Relaxed surfaces of CsN30Y30 (C2/m)

Miller indices refer to the conventional cell with roughly a = 26.5 Å, b = 4.9 Å, c = 14.3 Å, beta = 99.2°. A slab's termination, or an adsorbate's site, needn't be the most stable one. Unless it was free, the lattice is the bulk crystal's, which may come from another functional.

A (40-1) slab (2 Cs, 60 N and 60 Y atoms), relaxed in r2SCAN+rVV10 with the first 44 atoms held:
122
Lattice="4.8615 0 0 2.4308 29.7403 0 0 0 28.8751" pbc="T T F"
N 2.431 10.313 12.346
Y 4.862 10.252 12.294
Y 2.431 7.757 12.478
N 4.862 7.777 12.462
N 2.431 5.335 12.693
Y 4.862 5.319 12.69
N 4.862 2.909 12.938
Y 2.431 2.899 12.953
N 2.431 0.435 13.156
Y 4.862 0.432 13.193
Y 4.862 27.674 13.349
N 4.862 25.246 13.446
N 2.431 27.657 13.363
Y 2.431 25.232 13.482
N 2.431 22.768 13.745
Y 4.862 22.759 13.723
Y 2.431 20.34 13.924
N 4.862 20.369 13.907
Y 4.862 17.939 14.141
N 2.431 17.909 14.156
Y 2.431 15.632 14.326
N 4.862 15.702 14.31
Cs 4.862 12.925 14.549
N 4.862 10.149 14.789
Y 2.431 10.218 14.773
N 2.431 7.941 14.943
Y 4.862 7.912 14.958
Y 2.431 5.511 15.175
N 4.862 5.481 15.192
N 2.431 3.083 15.354
Y 4.862 3.092 15.375
Y 2.431 0.618 15.616
N 4.862 0.605 15.653
Y 2.431 27.917 15.749
N 4.862 27.934 15.736
N 2.431 25.415 15.943
Y 4.862 25.418 15.906
Y 2.431 22.952 16.146
N 4.862 22.941 16.161
N 2.431 20.516 16.406
Y 4.862 20.532 16.409
Y 2.431 18.093 16.621
N 4.862 18.074 16.637
N 2.431 15.537 16.752
Cs 4.862 0.107 7.261
N 2.431 27.027 8.526
Y 4.862 26.981 8.483
Y 2.431 24.723 8.735
N 4.862 24.762 8.75
Y 4.862 22.308 8.927
N 2.431 22.302 8.975
Y 2.431 19.902 9.113
N 4.862 19.911 9.15
Y 4.862 17.456 9.323
N 2.431 17.436 9.375
Y 2.431 15.041 9.472
N 4.862 15.04 9.513
Y 4.862 12.52 9.57
N 2.431 12.494 9.662
Y 2.431 10.017 9.882
N 4.862 9.985 9.939
Y 4.862 7.597 10.129
N 2.431 7.597 10.173
Y 2.431 5.129 10.328
N 4.862 5.116 10.377
N 2.431 2.695 10.607
Y 4.862 2.702 10.589
N 4.862 27.547 10.731
Y 2.431 0.31 10.817
N 4.862 0.299 10.825
Y 2.431 27.578 10.771
N 2.431 24.979 11.081
Y 4.862 24.997 11.112
Y 2.431 22.553 11.302
N 4.862 22.558 11.261
N 2.431 20.09 11.48
Y 4.862 20.106 11.495
N 4.862 17.671 11.64
N 4.862 12.694 11.741
Y 2.431 17.681 11.678
Y 2.431 12.702 11.869
N 2.431 15.146 11.91
Y 4.862 15.182 11.888
Y 4.862 15.589 16.804
N 2.431 10.707 17.184
Y 4.862 10.667 17.213
Y 2.431 13.147 17.232
Y 2.431 8.168 17.422
N 4.862 13.158 17.353
N 4.862 8.181 17.455
Y 4.862 5.742 17.606
N 2.431 5.764 17.612
Y 2.431 3.293 17.798
N 4.862 3.293 17.835
Y 4.862 0.841 17.995
N 2.431 0.879 18.005
N 4.862 25.537 18.222
Y 2.431 25.536 18.278
N 2.431 28.031 18.381
Y 4.862 27.992 18.356
N 2.431 23.15 18.49
Y 4.862 23.167 18.526
N 4.862 20.725 18.72
Y 2.431 20.73 18.769
N 2.431 18.245 18.923
Y 4.862 18.258 18.968
Y 2.431 15.838 19.216
N 4.862 15.858 19.156
N 2.431 13.352 19.436
Y 4.862 13.334 19.528
Y 2.431 10.81 19.629
N 4.862 10.812 19.582
N 2.431 8.422 19.722
Y 4.862 8.392 19.775
N 4.862 5.946 19.945
Y 2.431 5.945 19.987
N 2.431 3.569 20.12
Y 4.862 3.536 20.17
N 4.862 1.087 20.345
Y 2.431 1.126 20.362
Y 2.431 28.598 20.637
N 4.862 28.625 20.555

A (101) slab (2 Cs, 60 N and 60 Y atoms), relaxed in r2SCAN+rVV10 with the first 45 atoms held:
122
Lattice="4.8615 0 0 0 32.2104 0 0 0 27.918" pbc="T T F"
N 0 14.526 11.835
Y 2.431 14.588 11.783
N 2.431 17.086 11.948
Y 0 17.099 11.961
N 0 19.498 12.163
Y 2.431 19.521 12.157
Y 0 21.981 12.349
N 2.431 21.991 12.364
N 0 24.423 12.482
Y 2.431 24.435 12.514
Y 0 26.919 12.721
N 2.431 26.913 12.737
N 0 29.327 12.939
Y 2.431 29.34 12.961
Y 0 31.812 13.204
N 2.431 31.803 13.173
N 0 2.104 13.345
Y 2.431 2.095 13.352
Y 0 4.504 13.486
N 2.431 4.47 13.466
Y 2.431 6.927 13.689
N 0 6.962 13.698
N 2.431 9.155 13.84
Y 0 9.231 13.856
Cs 2.431 11.934 14.062
Y 0 14.637 14.267
N 2.431 14.713 14.283
N 0 16.906 14.425
Y 2.431 16.941 14.434
Y 0 19.364 14.638
N 2.431 19.398 14.657
N 0 21.764 14.778
Y 2.431 21.773 14.771
Y 0 24.266 14.919
N 2.431 24.276 14.951
Y 2.431 26.738 15.163
N 0 26.751 15.184
Y 0 29.159 15.402
N 2.431 29.165 15.387
Y 2.431 31.643 15.609
N 0 31.655 15.641
Y 0 1.887 15.774
N 2.431 1.877 15.759
Y 2.431 4.347 15.966
N 0 4.369 15.96
Cs 0 32.076 7.273
N 0 2.7 8.519
Y 2.431 2.735 8.476
Y 0 4.992 8.706
N 2.431 4.952 8.727
N 0 7.434 8.934
Y 2.431 7.415 8.888
Y 0 9.814 9.008
N 2.431 9.799 9.055
Y 2.431 12.327 9.08
N 0 12.334 9.169
Y 0 14.83 9.378
N 2.431 14.846 9.435
Y 2.431 17.248 9.61
N 0 17.232 9.65
Y 0 19.718 9.792
N 2.431 19.724 9.841
N 0 22.147 10.017
Y 2.431 22.16 9.978
Y 0 24.62 10.155
N 2.431 24.622 10.195
N 0 27.077 10.404
Y 2.431 27.079 10.361
Y 0 29.519 10.606
N 2.431 29.526 10.623
N 2.431 2.2 10.73
Y 0 2.163 10.772
N 0 31.92 10.825
Y 2.431 31.911 10.822
Y 2.431 4.735 11.093
N 0 4.768 11.065
Y 0 7.169 11.241
N 2.431 7.167 11.194
N 2.431 12.157 11.254
Y 2.431 9.68 11.427
Y 0 12.153 11.382
N 0 9.712 11.456
Y 0 6.765 16.153
N 2.431 6.767 16.182
N 0 9.307 16.314
Y 2.431 9.27 16.345
Y 0 11.705 16.747
N 0 14.14 16.664
Y 2.431 14.185 16.698
N 2.431 11.691 16.865
Y 0 16.702 16.883
N 2.431 16.695 16.929
N 0 19.089 17.048
Y 2.431 19.143 17.04
N 0 24.172 17.246
Y 2.431 24.17 17.298
Y 0 21.726 17.385
N 2.431 21.682 17.415
Y 0 26.539 17.534
N 2.431 26.557 17.499
N 0 29.01 17.716
Y 2.431 28.991 17.762
N 2.431 31.46 17.924
Y 0 31.452 17.971
N 0 1.719 18.102
Y 2.431 1.704 18.146
Y 0 4.148 18.332
N 2.431 4.137 18.281
N 0 6.62 18.472
Y 2.431 6.61 18.516
Y 0 9.024 18.749
N 2.431 9.008 18.692
N 0 11.52 18.954
Y 2.431 11.533 19.044
Y 0 14.05 19.115
N 2.431 14.056 19.063
N 0 16.411 19.186
Y 2.431 16.452 19.234
Y 0 18.873 19.418
N 2.431 18.915 19.395
N 0 21.109 19.592
Y 2.431 21.141 19.674

A (203) slab (3 Cs, 90 N and 90 Y atoms), relaxed in r2SCAN+rVV10 with the first 63 atoms held:
183
Lattice="4.8615 0 0 -2.4308 44.5331 0 0 0 28.9003" pbc="T T F"
N 0 14.88 12.216
Y 2.431 10.014 12.437
N 2.431 7.492 12.537
N 0 10.073 12.497
Y 0 7.505 12.554
N 0 5.112 12.747
Y 2.431 5.099 12.73
N 2.431 2.531 12.787
Y 0 2.59 12.847
Y 2.431 42.203 13.127
N 0 42.257 13.067
Y 2.431 0.147 13.231
N 0 0.161 13.301
Y 0 39.69 13.282
N 2.431 39.705 13.293
N 0 37.285 13.398
Y 2.431 37.263 13.407
Y 0 34.8 13.541
N 2.431 34.788 13.527
Y 2.431 32.345 13.701
N 0 32.361 13.731
Y 0 29.856 13.823
N 2.431 29.859 13.807
N 0 27.44 13.925
Y 2.431 27.424 13.905
Y 0 24.941 13.989
N 2.431 24.955 14.019
N 0 22.443 14.18
Y 2.431 22.45 14.171
Y 0 20.045 14.357
N 2.431 20.081 14.371
N 0 17.58 14.471
Y 2.431 17.617 14.474
Y 0 15.311 14.613
N 2.431 15.387 14.619
Cs 2.431 12.604 14.765
N 2.431 9.82 14.912
Y 0 9.897 14.918
N 0 7.628 15.06
Y 2.431 7.591 15.057
N 2.431 5.127 15.159
Y 0 5.163 15.174
N 0 2.765 15.351
Y 2.431 2.757 15.36
Y 0 0.267 15.542
N 2.431 0.253 15.512
Y 0 42.317 15.626
N 2.431 42.301 15.606
N 0 39.881 15.724
Y 2.431 39.885 15.708
Y 0 37.396 15.83
N 2.431 37.38 15.8
Y 2.431 34.941 15.99
N 0 34.953 16.004
Y 0 32.478 16.124
N 2.431 32.456 16.133
N 0 25.047 16.23
N 0 30.036 16.238
Y 2.431 30.051 16.249
Y 2.431 25.061 16.3
Y 0 27.538 16.404
N 2.431 27.484 16.463
Y 0 22.618 16.684
Y 2.431 41.458 8.301
Y 0 39.215 8.436
N 0 41.497 8.361
N 2.431 39.242 8.478
Y 2.431 36.832 8.608
Y 0 34.432 8.743
N 0 36.836 8.652
N 2.431 34.434 8.781
N 0 32.016 8.929
Y 2.431 32.018 8.877
Y 0 29.588 8.998
N 2.431 29.574 9.04
Cs 0 0.247 9.145
Y 2.431 27.145 9.107
Y 0 24.683 9.218
N 0 27.133 9.154
N 2.431 24.667 9.263
N 0 22.192 9.411
Y 2.431 22.219 9.363
Y 0 19.774 9.502
N 2.431 19.765 9.552
Y 0 14.877 9.749
N 0 17.267 9.704
Y 2.431 17.301 9.656
Y 2.431 12.361 9.778
N 2.431 14.877 9.802
N 0 12.343 9.866
Y 0 9.864 10.023
N 2.431 9.829 10.078
Y 2.431 7.461 10.203
Y 0 5.032 10.335
N 0 7.481 10.251
N 2.431 4.993 10.383
N 0 2.78 10.509
Y 2.431 2.758 10.49
N 2.431 41.783 10.547
Y 0 41.826 10.608
N 0 39.484 10.845
N 2.431 37.033 10.947
Y 2.431 39.461 10.878
Y 0 37.035 10.986
N 0 34.606 11.111
Y 2.431 34.6 11.131
N 2.431 32.158 11.243
Y 0 32.161 11.269
N 0 29.72 11.351
Y 2.431 29.726 11.38
N 0 24.795 11.543
Y 0 27.272 11.488
N 2.431 27.258 11.483
Y 2.431 24.808 11.587
Y 0 22.347 11.747
N 2.431 22.342 11.74
N 0 19.867 11.862
Y 2.431 19.894 11.877
N 2.431 12.459 11.955
N 2.431 17.445 11.987
Y 0 17.466 12.015
Y 0 12.472 12.085
Y 2.431 14.942 12.165
N 2.431 22.631 16.742
N 0 20.075 16.772
Y 2.431 20.094 16.758
Y 0 17.674 16.937
N 2.431 17.684 16.979
N 0 15.128 17.054
Y 2.431 15.164 17.083
N 0 10.293 17.35
Y 2.431 10.254 17.379
Y 0 7.747 17.517
N 2.431 7.759 17.544
Y 0 12.717 17.458
Y 2.431 5.322 17.646
N 2.431 12.728 17.577
N 0 5.34 17.662
Y 0 2.874 17.777
N 2.431 2.87 17.784
Y 2.431 0.421 17.929
N 0 0.429 17.972
N 0 42.485 18.048
Y 2.431 42.483 18.028
Y 0 40.02 18.129
N 2.431 40.048 18.155
Y 0 35.008 18.347
N 2.431 34.992 18.296
Y 2.431 37.464 18.445
N 0 32.647 18.462
Y 2.431 32.643 18.498
N 0 37.499 18.461
Y 0 30.215 18.624
N 2.431 30.178 18.576
N 0 27.949 18.716
Y 2.431 27.933 18.743
N 0 22.426 19.014
Y 2.431 22.441 19.047
N 2.431 20.2 19.124
Y 0 20.166 19.165
N 0 17.712 19.254
Y 2.431 17.742 19.3
N 2.431 15.359 19.445
Y 0 15.346 19.5
N 2.431 10.317 19.742
N 0 12.845 19.669
N 0 7.925 19.834
Y 0 10.323 19.796
Y 2.431 12.845 19.759
Y 2.431 7.903 19.88
Y 0 5.443 20.025
N 2.431 5.442 19.975
N 0 3.027 20.114
Y 2.431 3.008 20.162
Y 0 0.559 20.302
N 2.431 0.561 20.256
Cs 0 25.264 20.269
Y 0 42.664 20.406
N 2.431 42.686 20.364
N 0 40.22 20.487
Y 2.431 40.258 20.515
Y 0 37.993 20.741
N 2.431 38.009 20.664
